Relaxed structures: F-43m CdS(110) on R-3m RbLaS2(10-14)

3 cells of CdS(110) on 2 of RbLaS2(10-14), with [1-10] along [1-210]; the film is strained by +3.6% and +3.3% in the plane and −3.4% along its normal. The learned potential PET-MAD placed the film on the substrate, for up to three pairs of terminations. DFT then relaxed up to 6 Å on each side of the interface, with the rest of the substrate held and the rest of the film rigid, and the same atoms of each slab alone.

The interface (33 Cd, 12 La, 12 Rb and 57 S atoms), relaxed in r2SCAN+rVV10:
114
Lattice="4.2953 0 0 0 18.1614 0 0 0 51.84" pbc="T T F"
S 0.002 1.538 6.743
S 0.002 10.619 6.743
Rb 2.152 7.984 6.76
Rb 2.152 17.065 6.76
La 2.146 3.347 7.042
La 2.146 12.428 7.042
S 0.001 5.352 7.09
S 0.001 14.433 7.09
S 2.147 3.536 9.831
S 2.147 12.617 9.831
Rb 0.001 0.945 9.992
La 4.293 5.535 9.959
Rb 0.001 10.025 9.992
La 4.293 14.615 9.959
S 2.145 7.466 10.163
S 2.145 16.547 10.163
S 0 5.57 12.882
S 0 14.65 12.882
Rb 2.148 2.986 13.086
La 2.148 7.526 13.086
Rb 2.148 12.066 13.086
La 2.148 16.607 13.086
S 0 0.402 13.291
S 0 9.482 13.291
S 2.148 7.601 15.998
S 2.148 16.682 15.998
La 0 0.477 16.203
Rb 0 5.017 16.203
La 0 9.558 16.203
Rb 0 14.098 16.203
S 2.148 2.433 16.407
S 2.148 11.514 16.407
S 4.294 0.524 19.075
S 0 9.655 19.14
La 2.146 2.452 19.267
Rb 2.147 6.992 19.339
Rb 2.147 16.185 19.283
La 2.147 11.607 19.386
S 4.294 4.465 19.454
S 0 13.534 19.605
S 2.145 2.474 22.061
La 4.292 4.337 22.329
Rb 4.284 8.781 22.322
S 2.147 11.82 22.469
La 0 13.866 22.513
S 2.147 15.834 22.456
S 2.144 6.216 22.84
Rb 4.293 0.216 22.868
Cd 2.15 10.87 25.021
S 4.292 3.487 25.096
Cd 2.144 4.938 25.137
Cd 2.147 16.18 25.096
S 0.002 9.589 25.233
S 4.294 14.9 25.25
S 2.145 0.108 26.679
Cd 4.292 1.636 26.873
Cd 4.293 7.837 27.02
S 2.146 6.424 27.145
S 2.147 12.299 27.153
Cd 0 13.59 27.404
Cd 2.144 16.877 28.923
S 4.292 3.16 28.952
Cd 2.144 4.647 29.01
S 4.292 9.303 29.113
Cd 2.144 10.649 29.072
S 4.292 15.461 29.105
S 2.144 0.198 31.024
Cd 4.292 1.629 31.026
S 2.144 6.251 31.024
Cd 4.292 7.683 31.026
S 2.144 12.305 31.024
Cd 4.292 13.737 31.026
S 4.291 3.224 33.026
Cd 2.144 4.656 33.027
S 4.291 9.278 33.026
Cd 2.144 10.71 33.027
S 4.291 15.332 33.026
Cd 2.144 16.764 33.027
S 2.144 0.198 35.028
Cd 4.292 1.629 35.029
S 2.144 6.251 35.028
Cd 4.292 7.683 35.029
S 2.144 12.305 35.028
Cd 4.292 13.737 35.029
S 4.291 3.224 37.029
Cd 2.144 4.656 37.03
S 4.291 9.278 37.029
Cd 2.144 10.71 37.03
S 4.291 15.332 37.029
Cd 2.144 16.764 37.03
S 2.144 0.198 39.031
Cd 4.292 1.629 39.032
S 2.144 6.251 39.031
Cd 4.292 7.683 39.032
S 2.144 12.305 39.031
Cd 4.292 13.737 39.032
Cd 2.146 4.62 40.974
Cd 2.146 10.673 40.974
Cd 2.146 16.727 40.974
S 4.293 3.191 41.052
S 4.293 9.245 41.052
S 4.293 15.299 41.052
S 2.147 0.165 43.001
S 2.147 6.219 43.001
S 2.147 12.273 43.001
Cd 0.001 1.584 43.12
Cd 0.001 7.638 43.12
Cd 0.001 13.691 43.12
Cd 2.149 4.21 44.515
Cd 2.149 10.263 44.515
Cd 2.149 16.317 44.515
S 0.002 3.122 45.111
S 0.002 9.176 45.111
S 0.002 15.23 45.111

The strained slab of F-43m CdS(110) alone (33 Cd and 33 S atoms), relaxed in r2SCAN+rVV10:
66
Lattice="4.2953 0 0 0 18.1614 0 0 0 33.6" pbc="T T F"
S 4.291 3.136 6.719
S 4.291 9.191 6.717
S 4.292 15.244 6.719
Cd 2.143 4.223 7.315
Cd 2.143 10.277 7.312
Cd 2.143 16.331 7.314
Cd 4.291 1.597 8.709
Cd 4.291 7.652 8.71
Cd 4.291 13.704 8.71
S 2.142 0.18 8.829
S 2.143 6.234 8.829
S 2.142 12.288 8.827
S 4.288 3.202 10.776
S 4.288 9.259 10.777
S 4.288 15.31 10.777
Cd 2.141 4.631 10.853
Cd 2.141 10.687 10.852
Cd 2.141 16.739 10.853
S 2.139 0.211 12.796
Cd 4.287 1.643 12.797
S 2.139 6.265 12.796
Cd 4.287 7.697 12.797
S 2.139 12.319 12.796
Cd 4.287 13.751 12.797
S 4.287 3.238 14.797
Cd 2.14 4.67 14.798
S 4.287 9.292 14.797
Cd 2.14 10.724 14.798
S 4.287 15.346 14.797
Cd 2.14 16.777 14.798
S 2.139 0.211 16.799
Cd 4.287 1.643 16.8
S 2.139 6.265 16.799
Cd 4.287 7.697 16.8
S 2.139 12.319 16.799
Cd 4.287 13.751 16.8
S 4.287 3.238 18.8
Cd 2.14 4.67 18.801
S 4.287 9.292 18.8
Cd 2.14 10.724 18.801
S 4.287 15.346 18.8
Cd 2.14 16.777 18.801
S 2.139 0.211 20.802
Cd 4.287 1.643 20.803
S 2.139 6.265 20.802
Cd 4.287 7.697 20.803
S 2.139 12.319 20.802
Cd 4.287 13.751 20.803
Cd 2.141 4.634 22.745
Cd 2.141 10.687 22.745
Cd 2.141 16.741 22.745
S 4.288 3.205 22.824
S 4.288 9.259 22.824
S 4.288 15.312 22.824
S 2.143 0.179 24.772
S 2.143 6.233 24.772
S 2.143 12.287 24.772
Cd 4.292 1.598 24.891
Cd 4.292 7.651 24.891
Cd 4.292 13.705 24.891
Cd 2.144 4.223 26.286
Cd 2.144 10.277 26.286
Cd 2.144 16.331 26.286
S 4.292 3.136 26.883
S 4.292 9.19 26.883
S 4.292 15.244 26.883
